Relaxed structures from a DFT study of SiMe3(NMe2) adsorbed on bare Ta(110)

They can include metastable forms and reference structures, such as a clean host or a free molecule. Learned potentials proposed many of the starting structures, and made any amorphous part.

A slab (C5H15NSiTa64), relaxed in r2SCAN+rVV10 with the first 32 atoms held:
86
Lattice="11.4097 0 0 -3.8032 10.7572 0 0 0 28" pbc="T T F"
Ta 0.951 1.345 5
Ta 3.803 1.345 5
Ta 6.656 1.345 5
Ta 9.508 1.345 5
Ta 0 4.034 5
Ta 2.852 4.034 5
Ta 5.705 4.034 5
Ta 8.557 4.034 5
Ta -0.951 6.723 5
Ta 1.902 6.723 5
Ta 4.754 6.723 5
Ta 7.606 6.723 5
Ta -1.902 9.412 5
Ta 0.951 9.412 5
Ta 3.803 9.412 5
Ta 6.656 9.412 5
Ta 0 0 7.329
Ta 2.852 0 7.329
Ta 5.705 0 7.329
Ta 8.557 0 7.329
Ta -0.951 2.689 7.329
Ta 1.902 2.689 7.329
Ta 4.754 2.689 7.329
Ta 7.606 2.689 7.329
Ta -1.902 5.379 7.329
Ta 0.951 5.379 7.329
Ta 3.803 5.379 7.329
Ta 6.656 5.379 7.329
Ta -2.852 8.068 7.329
Ta 0 8.068 7.329
Ta 2.852 8.068 7.329
Ta 5.705 8.068 7.329
Ta 0.946 1.348 9.633
Ta 9.508 1.345 9.64
Ta 3.799 1.352 9.644
Ta 8.549 4.037 9.648
Ta 7.611 6.726 9.637
Ta -1.898 9.412 9.648
Ta 0.96 9.404 9.649
Ta 3.808 9.412 9.638
Ta 6.654 9.415 9.635
Ta 6.649 1.35 9.652
Ta 0.004 4.04 9.657
Ta 2.854 4.05 9.68
Ta 5.7 4.038 9.654
Ta -0.944 6.717 9.653
Ta 1.904 6.705 9.667
Ta 4.747 6.716 9.68
Ta 1.881 2.704 11.832
Ta 2.856 0.01 11.891
Ta 5.7 0 11.884
Ta 11.407 0.003 11.879
Ta 4.775 2.679 11.872
Ta 7.627 2.669 11.895
Ta 10.453 2.695 11.881
Ta 6.673 5.38 11.859
Ta 9.491 5.379 11.88
Ta 2.874 8.033 11.857
Ta -0.04 8.102 11.87
Ta 5.708 8.078 11.853
Ta 8.547 8.074 11.893
Ta 4.757 10.754 11.883
Ta 0.943 5.379 11.994
Ta 3.829 5.385 12.221
H 0.557 6.253 14.248
H 1.126 4.534 14.273
H 4.822 3.257 14.433
H 3.278 8.271 14.549
N 4.005 5.214 14.603
H 6.131 5.244 14.59
H 3.072 3.295 14.763
H 5.376 6.838 14.793
C 1.032 5.466 14.864
C 4.025 3.775 14.987
C 5.303 5.787 15.064
Si 2.67 6.036 15.544
C 2.916 7.877 15.507
H 0.304 5.225 15.644
H 1.967 8.376 15.717
H 4.252 3.659 16.054
H 5.413 5.675 16.15
H 3.637 8.189 16.267
C 2.76 5.474 17.328
H 2.474 4.43 17.46
H 3.738 5.624 17.787
H 2.046 6.08 17.893

A slab (C5H15NSiTa64), relaxed in r2SCAN+rVV10 with the first 32 atoms held:
86
Lattice="11.4097 0 0 -3.8032 10.7572 0 0 0 28" pbc="T T F"
Ta 0.951 1.345 5
Ta 3.803 1.345 5
Ta 6.656 1.345 5
Ta 9.508 1.345 5
Ta 0 4.034 5
Ta 2.852 4.034 5
Ta 5.705 4.034 5
Ta 8.557 4.034 5
Ta -0.951 6.723 5
Ta 1.902 6.723 5
Ta 4.754 6.723 5
Ta 7.606 6.723 5
Ta -1.902 9.412 5
Ta 0.951 9.412 5
Ta 3.803 9.412 5
Ta 6.656 9.412 5
Ta 0 0 7.329
Ta 2.852 0 7.329
Ta 5.705 0 7.329
Ta 8.557 0 7.329
Ta -0.951 2.689 7.329
Ta 1.902 2.689 7.329
Ta 4.754 2.689 7.329
Ta 7.606 2.689 7.329
Ta -1.902 5.379 7.329
Ta 0.951 5.379 7.329
Ta 3.803 5.379 7.329
Ta 6.656 5.379 7.329
Ta -2.852 8.068 7.329
Ta 0 8.068 7.329
Ta 2.852 8.068 7.329
Ta 5.705 8.068 7.329
Ta 0.949 1.347 9.636
Ta 3.801 1.347 9.641
Ta 9.508 1.344 9.643
Ta 0.003 4.035 9.647
Ta 7.608 6.726 9.637
Ta -1.9 9.412 9.647
Ta 3.806 9.413 9.643
Ta 6.653 9.415 9.635
Ta 6.649 1.351 9.653
Ta 2.856 4.046 9.682
Ta 5.7 4.037 9.656
Ta 8.549 4.038 9.651
Ta -0.943 6.719 9.653
Ta 1.906 6.713 9.659
Ta 4.746 6.716 9.682
Ta 0.958 9.406 9.653
Ta 1.889 2.697 11.845
Ta 5.698 8.081 11.847
Ta -0.001 0.002 11.879
Ta 2.854 0.01 11.891
Ta 5.7 0.005 11.885
Ta -0.951 2.69 11.882
Ta 4.768 2.68 11.873
Ta 7.632 2.67 11.895
Ta 0.963 5.38 11.91
Ta 6.673 5.377 11.86
Ta 9.496 5.382 11.882
Ta 2.86 8.044 11.87
Ta -0.044 8.102 11.881
Ta 8.548 8.067 11.891
Ta 4.755 10.754 11.888
Ta 3.814 5.377 12.232
H 0.605 6.028 14.329
H 4.898 3.275 14.421
H 6.168 5.277 14.506
H 3.295 8.225 14.534
N 4.042 5.215 14.605
H 3.153 3.279 14.777
H 1.026 4.368 14.828
H 5.395 6.86 14.755
C 4.098 3.776 14.988
C 5.35 5.805 15.015
C 1.052 5.418 15.131
C 2.941 7.866 15.509
Si 2.741 6.021 15.619
H 1.981 8.353 15.697
H 0.37 5.522 15.982
H 4.345 3.664 16.05
H 5.511 5.683 16.094
H 3.656 8.231 16.252
C 2.993 5.509 17.404
H 2.723 4.468 17.589
H 4.002 5.676 17.783
H 2.321 6.127 18.008

A slab (C5H15NSiTa64), relaxed in r2SCAN+rVV10 with the first 32 atoms held:
86
Lattice="11.4097 0 0 -3.8032 10.7572 0 0 0 28" pbc="T T F"
Ta 0.951 1.345 5
Ta 3.803 1.345 5
Ta 6.656 1.345 5
Ta 9.508 1.345 5
Ta 0 4.034 5
Ta 2.852 4.034 5
Ta 5.705 4.034 5
Ta 8.557 4.034 5
Ta -0.951 6.723 5
Ta 1.902 6.723 5
Ta 4.754 6.723 5
Ta 7.606 6.723 5
Ta -1.902 9.412 5
Ta 0.951 9.412 5
Ta 3.803 9.412 5
Ta 6.656 9.412 5
Ta 0 0 7.329
Ta 2.852 0 7.329
Ta 5.705 0 7.329
Ta 8.557 0 7.329
Ta -0.951 2.689 7.329
Ta 1.902 2.689 7.329
Ta 4.754 2.689 7.329
Ta 7.606 2.689 7.329
Ta -1.902 5.379 7.329
Ta 0.951 5.379 7.329
Ta 3.803 5.379 7.329
Ta 6.656 5.379 7.329
Ta -2.852 8.068 7.329
Ta 0 8.068 7.329
Ta 2.852 8.068 7.329
Ta 5.705 8.068 7.329
Ta 0.949 1.347 9.636
Ta 3.801 1.344 9.639
Ta 9.508 1.345 9.644
Ta 0.002 4.032 9.644
Ta 7.606 6.726 9.639
Ta -1.901 9.412 9.647
Ta 3.805 9.412 9.645
Ta 6.653 9.414 9.636
Ta 6.649 1.352 9.652
Ta 2.856 4.044 9.682
Ta 5.7 4.038 9.657
Ta 8.549 4.038 9.652
Ta -0.943 6.72 9.653
Ta 1.91 6.719 9.658
Ta 4.745 6.716 9.682
Ta 0.957 9.407 9.653
Ta 1.888 2.694 11.849
Ta 5.695 8.08 11.847
Ta 0 0.001 11.879
Ta 2.853 0.01 11.891
Ta 5.699 0.007 11.884
Ta 8.558 0 11.886
Ta -0.949 2.689 11.886
Ta 4.763 2.677 11.866
Ta 7.634 2.671 11.895
Ta 0.972 5.38 11.882
Ta 6.672 5.374 11.866
Ta 9.502 5.383 11.884
Ta 2.857 8.05 11.887
Ta -0.044 8.099 11.881
Ta 8.549 8.064 11.891
Ta 3.809 5.375 12.234
H 4.833 3.234 14.438
H 6.179 5.155 14.43
H 0.613 5.828 14.486
H 2.283 8.228 14.468
N 4.059 5.208 14.599
H 5.508 6.774 14.743
H 3.084 3.312 14.756
C 4.044 3.768 14.988
C 5.409 5.716 14.979
H 3.877 8.334 15.233
H 1.065 4.312 15.28
C 2.874 7.92 15.342
C 1.111 5.399 15.366
Si 2.817 6.085 15.634
H 5.602 5.553 16.046
H 4.265 3.65 16.055
H 0.494 5.685 16.225
H 2.408 8.415 16.201
C 3.264 5.792 17.432
H 3.232 4.743 17.729
H 4.234 6.201 17.717
H 2.512 6.314 18.03

A slab (C5H15NSiTa64), relaxed in r2SCAN+rVV10 with the first 32 atoms held:
86
Lattice="11.4097 0 0 -3.8032 10.7572 0 0 0 28" pbc="T T F"
Ta 0.951 1.345 5
Ta 3.803 1.345 5
Ta 6.656 1.345 5
Ta 9.508 1.345 5
Ta 0 4.034 5
Ta 2.852 4.034 5
Ta 5.705 4.034 5
Ta 8.557 4.034 5
Ta -0.951 6.723 5
Ta 1.902 6.723 5
Ta 4.754 6.723 5
Ta 7.606 6.723 5
Ta -1.902 9.412 5
Ta 0.951 9.412 5
Ta 3.803 9.412 5
Ta 6.656 9.412 5
Ta 0 0 7.329
Ta 2.852 0 7.329
Ta 5.705 0 7.329
Ta 8.557 0 7.329
Ta -0.951 2.689 7.329
Ta 1.902 2.689 7.329
Ta 4.754 2.689 7.329
Ta 7.606 2.689 7.329
Ta -1.902 5.379 7.329
Ta 0.951 5.379 7.329
Ta 3.803 5.379 7.329
Ta 6.656 5.379 7.329
Ta -2.852 8.068 7.329
Ta 0 8.068 7.329
Ta 2.852 8.068 7.329
Ta 5.705 8.068 7.329
Ta 0.948 1.349 9.648
Ta 3.801 1.348 9.64
Ta 6.648 1.334 9.621
Ta 2.845 4.041 9.648
Ta 1.902 6.727 9.636
Ta 4.76 6.723 9.648
Ta -1.899 9.414 9.637
Ta 0.95 9.41 9.639
Ta 3.807 9.412 9.639
Ta 6.664 9.408 9.649
Ta 9.515 1.349 9.658
Ta -0.007 4.034 9.664
Ta 5.709 4.042 9.658
Ta 8.569 4.049 9.697
Ta -0.951 6.723 9.655
Ta 7.611 6.717 9.661
Ta 7.565 2.642 11.815
Ta 0.003 0.017 11.889
Ta 2.862 0.002 11.878
Ta -0.915 2.668 11.934
Ta 1.917 2.673 11.886
Ta 4.745 2.699 11.887
Ta 0.963 5.387 11.866
Ta 3.818 5.387 11.886
Ta 6.632 5.41 11.921
Ta -2.848 8.08 11.866
Ta -0.004 8.063 11.871
Ta 2.852 8.076 11.878
Ta 5.686 8.079 11.89
Ta 4.769 10.748 11.886
Ta 1.901 10.756 11.881
Ta -1.836 5.471 12.134
H 9.223 2.908 13.933
H 7.294 4.366 14.021
H -0.586 3.498 14.528
N 9.292 4.98 14.467
H 0.985 6.272 14.648
C 9.743 3.583 14.659
H 7.448 6.028 14.692
C 7.837 5.011 14.752
H -1.288 8.348 14.762
H 8.53 7.927 15.383
H 9.466 3.186 15.644
H 0.918 4.809 15.644
C 0.577 5.843 15.569
C -1.807 7.81 15.559
H 7.604 4.584 15.734
Si -1.263 6.041 15.707
H 1.031 6.395 16.399
H -1.578 8.313 16.504
C -1.788 5.423 17.398
H 9.831 4.366 17.57
H 8.566 5.602 17.611
H -1.214 5.984 18.14

A slab (C5H15NSiTa64), relaxed in r2SCAN+rVV10 with the first 32 atoms held:
86
Lattice="11.4097 0 0 -3.8032 10.7572 0 0 0 28" pbc="T T F"
Ta 0.951 1.345 5
Ta 3.803 1.345 5
Ta 6.656 1.345 5
Ta 9.508 1.345 5
Ta 0 4.034 5
Ta 2.852 4.034 5
Ta 5.705 4.034 5
Ta 8.557 4.034 5
Ta -0.951 6.723 5
Ta 1.902 6.723 5
Ta 4.754 6.723 5
Ta 7.606 6.723 5
Ta -1.902 9.412 5
Ta 0.951 9.412 5
Ta 3.803 9.412 5
Ta 6.656 9.412 5
Ta 0 0 7.329
Ta 2.852 0 7.329
Ta 5.705 0 7.329
Ta 8.557 0 7.329
Ta -0.951 2.689 7.329
Ta 1.902 2.689 7.329
Ta 4.754 2.689 7.329
Ta 7.606 2.689 7.329
Ta -1.902 5.379 7.329
Ta 0.951 5.379 7.329
Ta 3.803 5.379 7.329
Ta 6.656 5.379 7.329
Ta -2.852 8.068 7.329
Ta 0 8.068 7.329
Ta 2.852 8.068 7.329
Ta 5.705 8.068 7.329
Ta 3.8 1.349 9.646
Ta 6.654 1.346 9.64
Ta 9.506 1.346 9.648
Ta -0.003 4.036 9.649
Ta 2.852 4.035 9.648
Ta 5.703 4.034 9.645
Ta 8.556 4.037 9.646
Ta 1.901 6.724 9.65
Ta 4.753 6.723 9.649
Ta 7.603 6.725 9.65
Ta 3.803 9.415 9.646
Ta 0.95 1.345 9.65
Ta -0.947 6.724 9.662
Ta -1.906 9.413 9.664
Ta 0.953 9.407 9.657
Ta 6.656 9.412 9.652
Ta 2.83 0.032 11.881
Ta 8.546 0.004 11.889
Ta 11.382 0.024 11.893
Ta 1.906 2.682 11.89
Ta 4.753 2.691 11.889
Ta 7.601 2.688 11.877
Ta 10.456 2.694 11.883
Ta -1.898 5.373 11.882
Ta 0.959 5.378 11.883
Ta 3.81 5.37 11.889
Ta 6.648 5.38 11.885
Ta 0.024 8.059 11.93
Ta 2.856 8.068 11.884
Ta 5.703 8.072 11.889
Ta 8.514 8.08 11.897
Ta 1.913 10.755 11.873
H -0.778 8.669 13.9
H -1.272 4.893 14.635
H 8.372 8.002 14.584
C -0.478 8.78 15.018
H 0.577 8.534 15.112
H -0.624 9.856 15.182
H 1.325 6.255 15.34
H 8.627 5.208 15.5
C -1.711 5.035 15.631
C -2.715 8.276 15.618
H -2.923 9.344 15.741
N -1.32 7.981 15.821
H 9.817 4.086 16.162
H 8.061 7.71 16.301
C 0.992 6.271 16.382
Si -0.857 6.437 16.521
H 1.305 5.326 16.834
H 1.524 7.074 16.897
C -1.402 6.448 18.307
H 8.929 6.593 18.402
H -1.16 5.497 18.787
H -0.908 7.245 18.866

A slab (C5H15NSiTa64), relaxed in rev-vdW-DF2 with the first 32 atoms held:
86
Lattice="11.4314 0 0 -3.8105 10.7776 0 0 0 28.0532" pbc="T T F"
Ta 0.953 1.348 5.01
Ta 3.81 1.348 5.01
Ta 6.669 1.348 5.01
Ta 9.526 1.348 5.01
Ta 0 4.042 5.01
Ta 2.857 4.042 5.01
Ta 5.716 4.042 5.01
Ta 8.573 4.042 5.01
Ta -0.953 6.736 5.01
Ta 1.906 6.736 5.01
Ta 4.763 6.736 5.01
Ta 7.621 6.736 5.01
Ta -1.906 9.43 5.01
Ta 0.953 9.43 5.01
Ta 3.81 9.43 5.01
Ta 6.669 9.43 5.01
Ta 0 0 7.343
Ta 2.857 0 7.343
Ta 5.716 0 7.343
Ta 8.573 0 7.343
Ta -0.953 2.694 7.343
Ta 1.906 2.694 7.343
Ta 4.763 2.694 7.343
Ta 7.621 2.694 7.343
Ta -1.906 5.389 7.343
Ta 0.953 5.389 7.343
Ta 3.81 5.389 7.343
Ta 6.669 5.389 7.343
Ta -2.857 8.083 7.343
Ta 0 8.083 7.343
Ta 2.857 8.083 7.343
Ta 5.716 8.083 7.343
Ta 0.951 1.35 9.655
Ta 3.81 1.349 9.659
Ta 9.526 1.347 9.663
Ta 6.661 1.354 9.671
Ta 0.003 4.043 9.664
Ta 5.709 4.047 9.677
Ta 8.565 4.045 9.67
Ta 2.864 4.056 9.698
Ta -0.944 6.732 9.671
Ta 1.913 6.727 9.676
Ta 4.753 6.725 9.697
Ta 7.622 6.736 9.658
Ta -1.904 9.43 9.666
Ta 0.959 9.424 9.67
Ta 3.812 9.429 9.662
Ta 6.666 9.431 9.655
Ta -0.001 0.001 11.895
Ta 2.859 0.006 11.908
Ta 5.712 0.003 11.902
Ta -0.952 2.694 11.903
Ta 1.896 2.705 11.866
Ta 4.775 2.679 11.886
Ta 7.643 2.678 11.913
Ta 0.967 5.391 11.91
Ta 6.686 5.385 11.884
Ta 9.518 5.392 11.9
Ta -0.035 8.111 11.9
Ta 2.862 8.066 11.892
Ta 5.705 8.089 11.865
Ta 8.568 8.081 11.909
Ta 4.764 10.776 11.905
Ta 3.812 5.389 12.231
H 4.823 3.208 14.434
H 0.654 6.104 14.438
H 6.196 5.147 14.485
N 4.066 5.196 14.647
H 3.329 8.269 14.565
H 3.072 3.301 14.804
H 5.51 6.777 14.771
C 4.051 3.749 15.017
C 5.415 5.715 15.028
H 0.993 4.457 15.051
C 1.082 5.529 15.282
C 3.092 7.911 15.584
Si 2.821 6.066 15.703
H 2.175 8.435 15.901
H 4.302 3.608 16.084
H 5.608 5.574 16.108
H 0.431 5.734 16.15
H 3.914 8.24 16.238
C 3.117 5.558 17.494
H 2.824 4.518 17.698
H 4.152 5.701 17.837
H 2.479 6.203 18.12

A slab (C5H15NSiTa64), relaxed in vdW-DF2 with the first 32 atoms held:
86
Lattice="11.7143 0 0 -3.9048 11.0444 0 0 0 28.7476" pbc="T T F"
Ta 0.976 1.381 5.134
Ta 3.905 1.381 5.134
Ta 6.834 1.381 5.134
Ta 9.762 1.381 5.134
Ta 0 4.142 5.134
Ta 2.928 4.142 5.134
Ta 5.857 4.142 5.134
Ta 8.786 4.142 5.134
Ta -0.976 6.902 5.134
Ta 1.953 6.902 5.134
Ta 4.881 6.902 5.134
Ta 7.809 6.902 5.134
Ta -1.953 9.663 5.134
Ta 0.976 9.663 5.134
Ta 3.905 9.663 5.134
Ta 6.834 9.663 5.134
Ta 0 0 7.525
Ta 2.928 0 7.525
Ta 5.857 0 7.525
Ta 8.786 0 7.525
Ta -0.976 2.761 7.525
Ta 1.953 2.761 7.525
Ta 4.881 2.761 7.525
Ta 7.809 2.761 7.525
Ta -1.953 5.523 7.525
Ta 0.976 5.523 7.525
Ta 3.905 5.523 7.525
Ta 6.834 5.523 7.525
Ta -2.928 8.283 7.525
Ta 0 8.283 7.525
Ta 2.928 8.283 7.525
Ta 5.857 8.283 7.525
Ta 0.976 1.383 9.896
Ta 3.903 1.381 9.897
Ta 6.827 1.386 9.909
Ta 9.762 1.381 9.903
Ta 0.003 4.14 9.9
Ta 5.852 4.146 9.909
Ta 8.779 4.146 9.909
Ta 2.938 4.159 9.94
Ta -0.969 6.899 9.908
Ta 1.961 6.898 9.909
Ta 4.869 6.889 9.94
Ta 7.81 6.905 9.897
Ta -1.951 9.664 9.905
Ta 0.982 9.659 9.908
Ta 3.908 9.663 9.9
Ta 6.832 9.664 9.896
Ta 0.001 0 12.183
Ta 2.931 0.003 12.198
Ta 5.854 0.004 12.193
Ta 8.789 0.003 12.195
Ta 7.832 2.746 12.199
Ta 1.948 2.772 12.162
Ta 4.889 2.75 12.163
Ta 10.738 2.759 12.196
Ta -1.954 5.525 12.194
Ta 0.988 5.523 12.176
Ta 6.849 5.519 12.164
Ta -0.032 8.306 12.19
Ta 2.932 8.275 12.175
Ta 5.848 8.285 12.161
Ta 8.785 8.281 12.198
Ta 3.897 5.532 12.511
H 4.832 3.358 14.979
H 6.263 5.289 14.952
H 0.816 5.734 15.047
H 2.593 8.408 14.997
N 4.141 5.37 15.231
H 3.103 3.492 15.334
H 5.644 6.901 15.339
C 4.085 3.898 15.568
C 5.539 5.84 15.559
C 3.009 8.131 15.97
H 4.02 8.539 16.029
C 1.198 5.593 16.061
H 1.126 4.529 16.3
Si 2.935 6.279 16.302
H 4.311 3.72 16.627
H 5.787 5.659 16.612
H 0.519 6.129 16.733
H 2.402 8.64 16.728
C 3.413 6.016 18.122
H 3.422 4.964 18.417
H 4.385 6.447 18.372
H 2.667 6.52 18.745
